Relaxed point defects in CuHf15Sr16O45F3 (P1)

Each is one defect in a periodic cell, named by the atoms that it adds and removes. Nearby atoms may have rearranged, and its site needn't be the most stable one. Unless it was free, the lattice is the bulk crystal's, which may come from another functional.

Hf in place of one O atom (CuF3Hf16O44Sr16, charge +2, atomic moments summing to 1.4 μB), loosely relaxed in r2SCAN:
80
Lattice="-11.5391 0.0032 0.0011 -5.7671 -5.807 -8.1725 -5.7687 -5.8241 8.1854" pbc="T T T"
Sr -11.439 -5.884 -6.191
O -8.878 -5.777 -6.152
Sr -5.806 -5.808 -6.24
O -14.807 -5.865 -6.118
O -18.492 -7.031 -4.39
F -13.296 -4.111 -4.429
O -12.799 -7.002 -4.33
Hf -14.515 -5.919 -4.084
Hf -8.556 -5.897 -4.08
O -7.538 -4.129 -4.148
Hf -5.902 -2.905 -4.083
O -9.902 -7.437 -3.98
O -4.533 -4.504 -3.992
O -15.699 -7.447 -3.735
F -10.186 -4.706 -3.492
Sr -14.456 -2.948 -2.156
Sr -14.395 -8.957 -2.12
Sr -8.774 -8.756 -2.071
O -11.822 -8.537 -2.095
Sr -17.261 -5.881 -2.071
O -14.101 -5.551 -2.095
O -6.064 -2.874 -2.054
O -17.825 -8.504 -2.042
O -8.26 -6.011 -1.978
Sr -11.599 -5.905 -1.978
F -11.971 -2.86 -1.958
Sr -8.669 -3.193 -1.943
O -16.009 -10.376 -0.338
O -15.668 -7.438 -0.348
O -10.204 -4.513 -0.319
Hf -17.18 -8.769 -0.161
O -16.027 -4.528 -0.204
O -9.936 -1.565 -0.214
O -4.179 -1.642 -0.229
O -10.227 -10.283 -0.148
O -13.177 -10.06 -0.054
Hf -11.625 -8.742 -0.111
O -9.966 -7.476 -0.077
Hf -2.865 -0.08 -0.075
Hf -14.415 -5.789 -0.012
Hf -5.775 -2.932 -0.028
O -12.837 -7.098 0.143
Hf -8.638 -5.903 0.083
Hf -11.479 -2.936 0.094
O -7.331 -4.279 0.208
O -12.821 -1.352 0.221
O -7.064 -1.314 0.202
O -13.063 -4.232 0.257
O -18.796 -9.957 0.729
O -18.595 -7.222 0.684
Sr -14.238 -8.727 1.848
Sr -9.32 -9.03 1.941
O -11.665 -8.905 2.005
Sr -11.657 -5.717 2.035
O -9.141 -5.605 2.033
Sr -5.649 -5.499 2.041
Sr -8.61 -2.868 1.988
O -5.482 -2.911 2.02
Sr -2.876 -2.848 2.007
O -14.651 -5.808 2.055
O -11.153 -2.955 2.073
Hf -18.211 -8.469 2.435
Cu -16.188 -8.158 3.632
O -7.097 -6.983 3.703
O -13.17 -4.1 3.805
O -12.757 -7.002 3.919
O -7.438 -4.126 3.893
Hf -8.721 -5.82 4.003
O -9.978 -7.488 4.133
Hf -11.569 -2.936 4.126
Hf -5.787 -2.886 4.059
Hf -14.383 -5.768 4.167
O -4.529 -4.516 4.301
O -10.304 -4.507 4.465
O -15.421 -7.234 5.025
Sr -17.317 -6.076 6.024
Sr -11.475 -6.039 6.099
O -8.385 -5.976 6.064
O -13.879 -5.375 6.244
Hf -14.371 -5.812 8.165

Hf in place of one O atom (CuF3Hf16O44Sr16, charge +4), loosely relaxed in r2SCAN:
80
Lattice="-11.5391 0.0032 0.0011 -5.7671 -5.807 -8.1725 -5.7687 -5.8241 8.1854" pbc="T T T"
Hf -14.403 -5.804 -8.136
Sr -5.816 -5.692 -6.172
Sr -11.476 -6.082 -6.124
O -14.753 -6.023 -6.117
O -8.963 -5.796 -6.141
F -12.933 -4.414 -4.57
O -18.553 -7.102 -4.443
O -12.897 -7.185 -4.198
O -7.437 -4.21 -4.176
Hf -14.533 -5.911 -4.092
Hf -8.564 -5.915 -4.08
O -4.478 -4.442 -4.135
O -9.987 -7.401 -3.918
O -15.771 -7.385 -3.683
F -10.172 -4.612 -3.698
Sr -14.338 -8.887 -2.15
O -11.766 -8.861 -2.065
Sr -8.83 -8.739 -2.054
O -17.872 -8.6 -2.09
Sr -17.259 -5.773 -2.122
Sr -11.595 -5.812 -2.074
O -14.119 -5.429 -2.137
Sr -14.383 -2.869 -2.08
O -8.266 -5.998 -1.985
Sr -8.688 -3.145 -1.975
F -11.871 -2.995 -1.987
O -6.104 -2.974 -2.031
O -15.935 -10.293 -0.481
O -15.733 -7.348 -0.475
O -9.981 -1.497 -0.353
Hf -17.119 -8.736 -0.307
O -10.166 -4.486 -0.282
O -9.992 -7.439 -0.167
O -4.477 -4.497 -0.164
O -4.227 -1.579 -0.236
Hf -11.685 -8.663 -0.052
O -12.838 -7.036 -0.095
Hf -14.411 -5.75 -0.056
O -10.188 -10.213 0.036
Hf -5.778 -2.931 -0.03
O -13.13 -10.075 0.089
Hf -8.701 -5.846 0.059
Hf -11.488 -2.881 0.103
O -7.106 -1.351 0.181
O -12.824 -1.328 0.216
O -7.308 -4.341 0.28
O -13.067 -4.187 0.268
O -18.619 -10.035 0.779
O -18.524 -7.395 0.773
Sr -9.414 -8.655 1.981
O -11.733 -8.617 2.041
O -14.624 -5.952 2.013
Sr -11.7 -5.715 2.019
Sr -5.665 -5.505 1.995
Sr -8.566 -2.865 2.03
O -5.487 -2.889 2.034
Sr -2.872 -2.82 1.993
O -9.137 -5.922 2.052
O -11.077 -2.928 2.05
Sr -14.433 -8.647 2.191
Hf -18.229 -8.7 2.297
O -18.692 -7.325 3.688
O -13.108 -4.152 3.694
O -7.348 -4.298 3.795
O -12.639 -6.916 4.042
Hf -14.339 -5.758 4.148
Hf -8.712 -5.845 4.058
Hf -5.773 -2.961 4.08
Hf -11.55 -2.933 4.067
Hf -11.658 -8.681 4.153
Cu -16.931 -7.594 4.205
O -9.95 -7.491 4.305
O -16.02 -4.56 4.251
O -10.216 -4.489 4.414
O -15.182 -7.562 4.451
Sr -11.504 -6.006 6.118
O -8.261 -5.945 6.084
O -14.031 -5.43 6.226
Sr -5.748 -5.688 6.349
Hf -8.652 -5.848 8.146

Hf in place of one O atom (CuF3Hf16O44Sr16, charge -2), loosely relaxed in r2SCAN:
80
Lattice="-11.5391 0.0032 0.0011 -5.7671 -5.807 -8.1725 -5.7687 -5.8241 8.1854" pbc="T T T"
Sr -5.848 -5.865 -6.185
O -14.788 -5.981 -6.084
O -8.855 -5.973 -6.122
Sr -11.469 -5.583 -6.069
F -13.412 -4.065 -4.546
O -12.748 -6.975 -4.271
O -18.454 -7.021 -4.243
O -7.599 -4.132 -4.151
Hf -11.531 -8.703 -4.094
Hf -14.483 -5.927 -4.023
Hf -8.565 -5.934 -4.019
Hf -5.93 -2.93 -4.027
O -4.589 -4.571 -3.933
O -9.831 -7.542 -3.835
O -15.624 -7.486 -3.686
F -10.364 -4.861 -3.698
Sr -14.43 -9.167 -2.174
Sr -14.355 -2.874 -2.245
O -11.889 -8.629 -2.076
O -13.998 -5.461 -2.088
O -17.681 -8.673 -2.022
O -8.356 -5.91 -1.979
Sr -8.755 -3.231 -1.968
F -11.922 -2.868 -1.952
O -6.159 -2.864 -2.014
Sr -20.153 -8.726 -1.885
Sr -17.373 -5.972 -1.943
Sr -11.47 -6.003 -1.902
O -15.478 -7.472 -0.353
O -10.275 -4.493 -0.353
O -4.077 -1.763 -0.304
O -9.865 -1.597 -0.263
O -16.065 -10.524 -0.189
O -16.051 -4.568 -0.192
O -10.297 -10.347 -0.139
Hf -11.631 -8.768 -0.087
O -10.011 -7.467 -0.116
Hf -2.875 -0.11 -0.087
Hf -20.106 -11.609 0.011
O -13.252 -10.025 0.02
Hf -17.06 -8.718 -0.012
Hf -14.38 -5.763 -0.046
Hf -5.768 -2.9 0
O -18.373 -7.049 0.138
Hf -11.452 -2.925 0.11
O -12.765 -7.04 0.16
O -12.755 -1.3 0.167
Hf -8.616 -5.932 0.326
O -13.08 -4.166 0.326
O -7.339 -4.211 0.282
O -6.971 -1.222 0.251
O -18.989 -9.846 0.62
Sr -14.177 -8.563 1.89
O -11.722 -8.894 2.045
Sr -5.595 -5.447 2.031
O -9.402 -5.139 2.03
O -5.403 -2.866 2.042
Sr -8.607 -2.816 2.028
Sr -2.864 -2.812 2.039
Sr -9.438 -9.288 2.062
Hf -18.535 -8.008 2.064
O -14.603 -5.845 2.051
Sr -11.728 -5.687 2.083
O -11.189 -2.773 2.088
Cu -16.418 -8.282 3.304
Hf -8.633 -5.987 3.713
O -13.144 -4.122 3.785
O -7.376 -4.143 3.806
O -12.771 -7.027 3.936
O -18.36 -6.917 3.904
O -10.033 -7.513 4.2
Hf -14.407 -5.795 4.176
Hf -11.522 -2.982 4.17
O -4.515 -4.538 4.293
O -10.307 -4.556 4.424
O -15.487 -7.348 4.752
Sr -17.321 -6.121 5.958
Sr -11.408 -6.006 6.077
O -8.399 -5.968 6.056
O -13.93 -5.455 6.22

Hf in place of one O atom (CuF3Hf16O44Sr16, charge +3, atomic moments summing to 0.8 μB), loosely relaxed in r2SCAN:
80
Lattice="-11.5391 0.0032 0.0011 -5.7671 -5.807 -8.1725 -5.7687 -5.8241 8.1854" pbc="T T T"
Sr -11.409 -5.934 -6.199
Sr -5.838 -5.81 -6.238
O -14.82 -5.864 -6.129
O -8.841 -5.733 -6.148
O -18.48 -7.019 -4.37
F -13.368 -4.051 -4.436
O -12.798 -6.982 -4.328
Hf -11.554 -8.686 -4.105
Hf -14.528 -5.926 -4.084
Hf -8.54 -5.889 -4.073
O -7.561 -4.09 -4.13
Hf -5.911 -2.899 -4.081
O -9.905 -7.407 -4.017
O -4.556 -4.514 -4.005
O -15.699 -7.454 -3.725
F -10.17 -4.662 -3.468
Sr -14.381 -8.941 -2.115
Sr -8.805 -8.766 -2.095
O -11.774 -8.495 -2.094
Sr -17.257 -5.871 -2.068
O -14.116 -5.548 -2.094
Sr -2.969 -2.956 -2.135
O -6.015 -2.85 -2.054
O -17.841 -8.526 -2.041
O -8.264 -6.007 -1.976
Sr -11.607 -5.888 -1.975
F -12.004 -2.901 -1.963
Sr -8.645 -3.159 -1.926
O -15.996 -10.336 -0.321
O -15.69 -7.419 -0.344
O -10.195 -4.496 -0.319
O -9.959 -1.555 -0.285
Hf -17.192 -8.746 -0.188
O -16.003 -4.498 -0.183
O -4.202 -1.601 -0.175
O -10.176 -10.244 -0.135
O -13.149 -10.063 -0.077
Hf -11.611 -8.734 -0.117
Hf -2.853 -0.068 -0.078
O -9.963 -7.455 -0.031
Hf -14.414 -5.79 -0.011
Hf -5.777 -2.921 -0.025
Hf -8.663 -0.043 -0.022
O -12.847 -7.109 0.128
Hf -8.633 -5.897 0.083
Hf -11.499 -2.951 0.096
O -7.32 -4.27 0.189
O -12.834 -1.366 0.219
O -7.076 -1.304 0.199
O -13.056 -4.254 0.293
O -18.559 -7.198 0.692
O -18.655 -9.904 0.893
Sr -14.226 -8.705 1.824
Sr -9.362 -9.056 1.976
O -11.684 -8.894 2.003
Sr -11.628 -5.747 2.026
O -9.107 -5.55 2.034
Sr -5.638 -5.469 2.036
Sr -8.603 -2.906 2.01
O -5.507 -2.913 2.026
Sr -2.887 -2.837 2.007
O -14.678 -5.888 2.067
O -11.144 -2.927 2.068
Hf -18.249 -8.461 2.451
Cu -16.234 -8.533 3.674
O -7.036 -6.93 3.657
O -13.175 -4.095 3.793
O -12.72 -6.974 3.947
O -7.433 -4.119 3.937
Hf -8.728 -5.817 4.003
O -9.942 -7.506 4.074
Hf -11.569 -2.941 4.111
Hf -14.376 -5.781 4.159
O -4.52 -4.51 4.292
O -10.299 -4.509 4.46
O -15.453 -7.309 4.847
Sr -17.326 -6.14 5.938
Sr -11.485 -6.019 6.111
O -8.399 -6.016 6.058
O -13.916 -5.411 6.248

Hf in place of one O atom (CuF3Hf16O44Sr16, charge +1, atomic moments summing to 0.5 μB), loosely relaxed in r2SCAN:
80
Lattice="-11.5391 0.0032 0.0011 -5.7671 -5.807 -8.1725 -5.7687 -5.8241 8.1854" pbc="T T T"
Sr -5.776 -5.807 -6.254
Sr -11.449 -5.872 -6.215
O -8.902 -5.808 -6.156
O -14.786 -5.857 -6.122
F -13.252 -4.149 -4.46
O -18.492 -7.018 -4.433
O -12.789 -7.006 -4.329
O -7.542 -4.136 -4.156
Hf -14.506 -5.919 -4.091
Hf -8.558 -5.904 -4.089
Hf -5.899 -2.914 -4.099
Hf -17.357 -8.738 -4.027
O -9.896 -7.454 -3.967
O -4.514 -4.5 -3.992
O -15.695 -7.447 -3.758
F -10.192 -4.725 -3.496
Sr -14.454 -2.951 -2.166
Sr -14.399 -8.966 -2.137
Sr -8.774 -8.748 -2.051
O -11.834 -8.555 -2.091
O -17.876 -8.429 -2.08
Sr -17.262 -5.9 -2.072
O -14.084 -5.546 -2.106
O -6.057 -2.898 -2.059
O -8.267 -6.004 -1.981
Sr -11.592 -5.917 -1.974
F -11.976 -2.844 -1.958
Sr -8.658 -3.227 -1.932
O -16.017 -10.424 -0.389
O -15.642 -7.447 -0.402
O -10.213 -4.517 -0.321
O -10.246 -10.295 -0.156
Hf -17.138 -8.805 -0.173
O -16.034 -4.547 -0.216
O -4.166 -1.667 -0.238
O -9.934 -1.57 -0.161
Hf -11.646 -8.743 -0.093
O -9.974 -7.483 -0.085
Hf -2.868 -0.082 -0.073
Hf -20.113 -11.6 -0.023
O -13.205 -10.047 -0.033
Hf -14.414 -5.794 -0.017
Hf -5.773 -2.946 -0.029
O -12.822 -7.082 0.148
Hf -8.631 -5.919 0.093
Hf -11.474 -2.932 0.094
O -7.339 -4.282 0.211
O -13.076 -4.219 0.24
O -12.813 -1.338 0.217
O -7.063 -1.331 0.183
O -18.822 -9.986 0.676
O -18.635 -7.232 0.706
Sr -9.264 -8.992 1.914
Sr -14.343 -8.703 1.898
O -11.64 -8.915 2.007
O -14.637 -5.798 2.042
Sr -11.678 -5.695 2.048
O -9.166 -5.596 2.031
Sr -5.646 -5.533 2.037
Sr -8.629 -2.861 1.981
O -5.471 -2.931 2.017
Sr -2.869 -2.845 2
O -11.171 -2.969 2.071
Hf -18.127 -8.502 2.438
O -7.127 -6.974 3.67
Cu -16.22 -7.996 3.789
O -13.177 -4.107 3.789
O -12.77 -7.017 3.916
O -7.45 -4.112 3.888
Hf -8.716 -5.82 3.997
O -9.994 -7.479 4.148
Hf -5.786 -2.89 4.056
Hf -14.393 -5.77 4.181
O -4.537 -4.524 4.309
O -10.317 -4.5 4.474
O -15.36 -7.175 5.2
Sr -11.466 -6.066 6.077
Sr -17.323 -6.042 6.064
O -8.373 -5.977 6.062
O -13.831 -5.325 6.244

Hf in place of one O atom (CuF3Hf16O44Sr16, charge -1, atomic moments summing to 0.9 μB), loosely relaxed in r2SCAN:
80
Lattice="-11.5391 0.0032 0.0011 -5.7671 -5.807 -8.1725 -5.7687 -5.8241 8.1854" pbc="T T T"
Sr -5.861 -5.874 -6.184
O -14.797 -5.957 -6.082
O -8.845 -5.971 -6.128
Sr -11.458 -5.606 -6.066
F -13.406 -4.07 -4.531
O -12.752 -6.986 -4.281
O -18.455 -7.026 -4.229
Hf -11.525 -8.704 -4.091
O -7.597 -4.131 -4.145
Hf -14.482 -5.931 -4.016
Hf -8.562 -5.933 -4.021
Hf -5.935 -2.926 -4.02
O -4.588 -4.565 -3.929
O -9.834 -7.536 -3.844
O -15.625 -7.488 -3.693
F -10.362 -4.854 -3.713
Sr -14.407 -9.155 -2.177
Sr -14.358 -2.879 -2.244
O -11.87 -8.611 -2.07
O -13.999 -5.471 -2.08
O -17.672 -8.676 -2.018
O -8.374 -5.902 -1.974
Sr -8.76 -3.214 -1.984
F -11.913 -2.88 -1.956
O -6.166 -2.853 -2.013
Sr -20.159 -8.721 -1.884
Sr -17.379 -5.969 -1.942
Sr -11.473 -5.99 -1.908
O -15.484 -7.483 -0.367
O -10.261 -4.483 -0.35
O -4.09 -1.748 -0.307
O -9.867 -1.587 -0.268
O -16.047 -10.506 -0.214
O -16.058 -4.571 -0.186
O -10.263 -10.322 -0.113
Hf -11.62 -8.758 -0.082
O -9.994 -7.455 -0.083
Hf -2.867 -0.106 -0.096
Hf -20.119 -11.617 0.016
O -13.231 -10.029 0.003
Hf -17.055 -8.72 -0.033
Hf -14.386 -5.763 -0.041
Hf -5.77 -2.894 0
O -18.42 -7.07 0.138
Hf -11.458 -2.928 0.111
O -12.771 -7.045 0.162
O -12.752 -1.304 0.153
Hf -8.63 -5.906 0.321
O -13.08 -4.175 0.324
O -7.346 -4.203 0.282
O -6.973 -1.211 0.26
O -18.938 -9.832 0.634
Sr -14.182 -8.568 1.884
O -11.725 -8.897 2.045
O -9.409 -5.129 2.035
O -5.403 -2.872 2.043
Sr -8.603 -2.81 2.04
Sr -2.863 -2.813 2.042
Sr -9.434 -9.267 2.095
Hf -18.546 -8.02 2.078
O -14.616 -5.844 2.054
Sr -11.729 -5.701 2.08
Sr -5.602 -5.444 2.057
O -11.192 -2.766 2.087
Cu -16.434 -8.357 3.313
Hf -8.643 -5.971 3.716
O -7.369 -4.16 3.816
O -13.138 -4.125 3.794
O -18.376 -6.956 3.866
O -12.774 -7.027 3.936
O -10.032 -7.507 4.185
Hf -14.404 -5.795 4.183
Hf -11.516 -2.984 4.165
O -4.512 -4.539 4.295
O -10.293 -4.553 4.421
O -15.505 -7.353 4.708
Sr -17.322 -6.138 5.935
O -8.391 -5.978 6.039
Sr -11.411 -5.999 6.079
O -13.935 -5.465 6.228

Hf in place of one Cu atom (F3Hf16O45Sr16, charge +3), loosely relaxed in r2SCAN:
80
Lattice="-11.5391 0.0032 0.0011 -5.7671 -5.807 -8.1725 -5.7687 -5.8241 8.1854" pbc="T T T"
Sr -11.55 -5.795 -6.226
Sr -5.762 -5.653 -6.176
O -14.742 -5.893 -6.1
O -9.018 -5.837 -6.105
O -18.533 -7.084 -4.375
F -13.112 -4.139 -4.351
O -12.783 -7.034 -4.305
O -7.442 -4.159 -4.309
Hf -11.536 -8.704 -4.073
Hf -8.538 -5.897 -4.097
Hf -5.775 -2.908 -4.089
Hf -14.503 -5.925 -4.043
O -15.685 -7.472 -3.754
O -9.926 -7.398 -3.81
O -16.014 -4.531 -3.843
F -10.389 -4.525 -3.739
O -8.316 -5.73 -2.058
O -14.041 -5.643 -2.054
F -11.975 -2.907 -2.124
Sr -20.245 -8.857 -2.013
Sr -14.437 -8.913 -1.99
O -11.872 -8.682 -2.029
O -17.705 -8.646 -2.036
Sr -11.527 -6.04 -1.967
Sr -17.288 -5.928 -1.98
Sr -8.587 -3.005 -1.97
Sr -3.034 -3.023 -1.989
O -6.058 -2.849 -2.04
O -16.016 -10.336 -0.278
O -15.711 -7.422 -0.279
O -10.258 -4.488 -0.332
O -9.994 -1.586 -0.325
O -10.239 -10.319 -0.209
O -9.94 -7.426 -0.23
O -4.476 -4.509 -0.229
O -4.189 -1.601 -0.213
Hf -20.193 -11.626 0.014
Hf -17.31 -8.73 -0.021
Hf -11.542 -8.727 0.014
Hf -14.421 -5.811 0.004
Hf -8.661 -5.805 -0.002
Hf -5.774 -2.912 0.006
Hf -2.883 -0.008 0.002
Hf -11.507 -2.913 0.141
O -13.123 -10.039 0.244
O -12.82 -7.107 0.239
O -7.37 -4.204 0.246
O -12.825 -1.326 0.241
O -7.09 -1.324 0.217
O -18.891 -10.03 0.315
O -7.056 -7.116 0.292
O -13.116 -4.195 0.276
Sr -14.309 -8.592 1.997
Sr -8.711 -8.566 1.968
O -9.017 -5.854 2.045
Sr -5.803 -5.59 1.993
Sr -2.905 -2.821 2.019
O -16.883 -8.865 2.072
O -11.233 -8.794 2.055
O -14.785 -5.915 2.053
Sr -11.571 -5.744 2.067
O -11.117 -2.982 2.071
O -5.459 -2.933 2.053
Sr -8.567 -2.814 2.052
O -18.566 -7.113 3.784
O -13.148 -4.188 3.794
O -12.818 -7.103 3.863
O -7.381 -4.194 3.85
Hf -17.251 -8.534 3.95
Hf -14.404 -5.791 4.095
Hf -8.682 -5.807 4.096
Hf -11.544 -2.959 4.131
O -9.912 -7.461 4.324
O -4.496 -4.527 4.334
O -15.695 -7.471 4.424
O -10.278 -4.55 4.388
O -8.293 -5.801 6.135
O -14.077 -5.71 6.141
Sr -11.524 -5.967 6.15
Sr -17.282 -5.819 6.202
